Relaxed surfaces of PdSnSe2 (Pmn21)

Miller indices refer to the conventional cell with roughly a = 4.1 Å, b = 8.8 Å, c = 5.1 Å. A slab's termination, or an adsorbate's site, needn't be the most stable one. Unless it was free, the lattice is the bulk crystal's, which may come from another functional.

A (101) slab (6 Pd, 12 Se and 6 Sn atoms), relaxed in RPBE with the first 14 atoms held:
24
Lattice="6.5933 0 0 0 8.8476 0 0 0 22.5367" pbc="T T F"
Se 4.351 0.932 5.534
Se 1.054 7.916 5.534
Pd 6.527 0.938 6.828
Pd 3.23 7.909 6.828
Sn 3.535 2.625 7.441
Sn 0.239 6.223 7.441
Se 6.15 3.308 7.603
Se 2.853 5.539 7.603
Se 0.977 0.589 9.113
Se 4.274 8.259 9.113
Pd 3.284 1.532 9.914
Pd 6.58 7.315 9.914
Sn 5.928 2.574 10.441
Sn 2.631 6.274 10.441
Se 2.009 3.499 10.835
Se 5.305 5.349 10.835
Se 3.519 0.591 12.498
Se 0.222 8.256 12.498
Pd 5.803 1.57 13.171
Pd 2.506 7.277 13.171
Sn 1.784 2.835 13.479
Sn 5.081 6.013 13.479
Se 4.441 3.366 14.264
Se 1.144 5.482 14.264

A (101) slab with O added as an adsorbate (1 O, 6 Pd, 12 Se and 6 Sn atoms), relaxed in RPBE with the first 14 atoms held:
25
Lattice="6.5933 0 0 0 8.8476 0 0 0 22.5367" pbc="T T F"
Se 4.46 3.355 5.725
Se 1.163 5.492 5.725
Sn 1.798 2.824 6.482
Sn 5.095 6.024 6.482
Pd 5.815 1.565 6.837
Pd 2.518 7.282 6.837
Se 3.531 0.593 7.521
Se 0.234 8.255 7.521
Se 2.035 3.479 9.113
Se 5.331 5.368 9.113
Sn 5.928 2.574 9.595
Sn 2.631 6.274 9.595
Pd 3.284 1.532 10.123
Pd 6.58 7.315 10.123
Se 0.988 0.579 10.981
Se 4.302 8.287 10.972
Se 5.836 3.374 12.378
Se 2.852 5.564 12.444
Sn 0.236 5.928 12.421
Sn 3.005 2.342 12.787
Pd 3.3 7.912 13.243
Pd 0.24 1.249 13.357
O 0.145 6.81 14.319
Se 4.497 0.911 14.505
Se 1.253 8.204 14.641

A (101) slab with O added as an adsorbate (1 O, 6 Pd, 12 Se and 6 Sn atoms), relaxed in RPBE with the first 14 atoms held:
25
Lattice="6.5933 0 0 0 8.8476 0 0 0 22.5367" pbc="T T F"
Se 4.351 0.932 5.534
Se 1.054 7.916 5.534
Pd 6.527 0.938 6.828
Pd 3.23 7.909 6.828
Sn 3.535 2.625 7.441
Sn 0.239 6.223 7.441
Se 6.15 3.308 7.603
Se 2.853 5.539 7.603
Se 0.977 0.589 9.113
Se 4.274 8.259 9.113
Pd 3.284 1.532 9.914
Pd 6.58 7.315 9.914
Sn 5.928 2.574 10.441
Sn 2.631 6.274 10.441
Se 2.017 3.499 10.853
Se 5.324 5.355 10.868
Se 3.517 0.64 12.478
Se 0.246 8.17 12.455
Pd 5.843 1.499 13.191
Pd 2.446 7.408 13.296
Sn 1.847 2.741 13.488
Sn 5.491 5.733 13.557
Se 4.55 3.294 14.333
O 4.122 6.872 14.36
Se 1.34 5.467 14.461

A (101) slab with O added as an adsorbate (1 O, 6 Pd, 12 Se and 6 Sn atoms), relaxed in RPBE with the first 14 atoms held:
25
Lattice="6.5933 0 0 0 8.8476 0 0 0 22.5367" pbc="T T F"
Se 4.351 0.932 5.534
Se 1.054 7.916 5.534
Pd 6.527 0.938 6.828
Pd 3.23 7.909 6.828
Sn 3.535 2.625 7.441
Sn 0.239 6.223 7.441
Se 6.15 3.308 7.603
Se 2.853 5.539 7.603
Se 0.977 0.589 9.113
Se 4.274 8.259 9.113
Pd 3.284 1.532 9.914
Pd 6.58 7.315 9.914
Sn 5.928 2.574 10.441
Sn 2.631 6.274 10.441
Se 5.295 5.349 10.838
Se 2.048 3.499 10.872
Se 3.456 0.636 12.535
Se 0.166 8.235 12.483
Pd 5.784 1.546 13.204
Pd 2.465 7.27 13.163
Sn 1.614 2.732 13.485
Sn 5.077 6.08 13.46
Se 1.064 5.462 14.248
Se 4.86 3.373 14.585
O 3.112 3.071 14.906

A (101) slab (6 Pd, 12 Se and 6 Sn atoms), relaxed in RPBE with the first 14 atoms held:
24
Lattice="6.5933 0 0 0 8.8476 0 0 0 22.5367" pbc="T T F"
Se 4.46 3.355 5.725
Se 1.163 5.492 5.725
Sn 1.798 2.824 6.482
Sn 5.095 6.024 6.482
Pd 5.815 1.565 6.837
Pd 2.518 7.282 6.837
Se 3.531 0.593 7.521
Se 0.234 8.255 7.521
Se 2.035 3.479 9.113
Se 5.331 5.368 9.113
Sn 5.928 2.574 9.595
Sn 2.631 6.274 9.595
Pd 3.284 1.532 10.123
Pd 6.58 7.315 10.123
Se 0.99 0.558 11.008
Se 4.283 8.289 11
Se 6.154 3.314 12.447
Se 2.881 5.551 12.465
Sn 3.534 2.652 12.586
Sn 0.268 6.206 12.578
Pd 3.177 7.944 13.247
Pd 6.497 0.947 13.263
Se 4.304 0.976 14.529
Se 0.991 7.893 14.525

A (101) slab with CO added as an adsorbate (1 C, 1 O, 6 Pd, 12 Se and 6 Sn atoms), relaxed in RPBE with the first 14 atoms held:
26
Lattice="6.5933 0 0 0 8.8476 0 0 0 22.5367" pbc="T T F"
Se 4.46 3.355 5.725
Se 1.163 5.492 5.725
Sn 1.798 2.824 6.482
Sn 5.095 6.024 6.482
Pd 5.815 1.565 6.837
Pd 2.518 7.282 6.837
Se 3.531 0.593 7.521
Se 0.234 8.255 7.521
Se 2.035 3.479 9.113
Se 5.331 5.368 9.113
Sn 5.928 2.574 9.595
Sn 2.631 6.274 9.595
Pd 3.284 1.532 10.123
Pd 6.58 7.315 10.123
Se 4.278 8.312 11.049
Se 0.964 0.536 11.059
Se 2.936 5.469 12.381
Sn 3.64 2.683 12.49
Se 6.286 3.314 12.535
Sn 0.277 6.11 12.513
Pd 3.072 7.872 13.249
Pd 0.472 1.067 13.51
Se 3.419 1.139 14.551
Se 1.013 7.598 14.61
C 0.105 1.679 15.309
O 6.573 2.065 16.384

A (101) slab with CO added as an adsorbate (1 C, 1 O, 6 Pd, 12 Se and 6 Sn atoms), relaxed in RPBE with the first 14 atoms held:
26
Lattice="6.5933 0 0 0 8.8476 0 0 0 22.5367" pbc="T T F"
Se 4.46 3.355 5.725
Se 1.163 5.492 5.725
Sn 1.798 2.824 6.482
Sn 5.095 6.024 6.482
Pd 5.815 1.565 6.837
Pd 2.518 7.282 6.837
Se 3.531 0.593 7.521
Se 0.234 8.255 7.521
Se 2.035 3.479 9.113
Se 5.331 5.368 9.113
Sn 5.928 2.574 9.595
Sn 2.631 6.274 9.595
Pd 3.284 1.532 10.123
Pd 6.58 7.315 10.123
Se 0.917 0.515 11.129
Se 4.482 8.533 11.266
Sn 3.526 2.867 12.404
Se 6.179 3.392 12.428
Se 2.964 5.49 12.42
Sn 0.306 5.999 12.407
Pd 5.819 0.666 13.376
Pd 1.774 8.82 14.437
Se 3.683 1.534 14.634
Se 6.544 7.126 14.7
C 0.377 1.279 14.927
O 0.301 2.033 15.824

A (101) slab (6 Pd, 12 Se and 6 Sn atoms), relaxed in RPBE with the first 14 atoms held:
24
Lattice="6.5933 0 0 0 8.8476 0 0 0 22.5367" pbc="T T F"
Se 4.46 3.355 5.725
Se 1.163 5.492 5.725
Sn 1.798 2.824 6.482
Sn 5.095 6.024 6.482
Pd 5.815 1.565 6.837
Pd 2.518 7.282 6.837
Se 3.531 0.593 7.521
Se 0.234 8.255 7.521
Se 2.035 3.479 9.113
Se 5.331 5.368 9.113
Sn 5.928 2.574 9.595
Sn 2.631 6.274 9.595
Pd 3.284 1.532 10.123
Pd 6.58 7.315 10.123
Se 0.928 0.582 10.931
Se 4.257 8.32 11.089
Se 3.033 5.496 12.418
Sn 3.718 2.726 12.488
Sn 0.358 6.099 12.519
Se 6.419 3.271 12.619
Pd 3.086 7.92 13.321
Pd 0.887 1.084 13.353
Se 3.159 1.257 14.597
Se 0.938 7.729 14.591
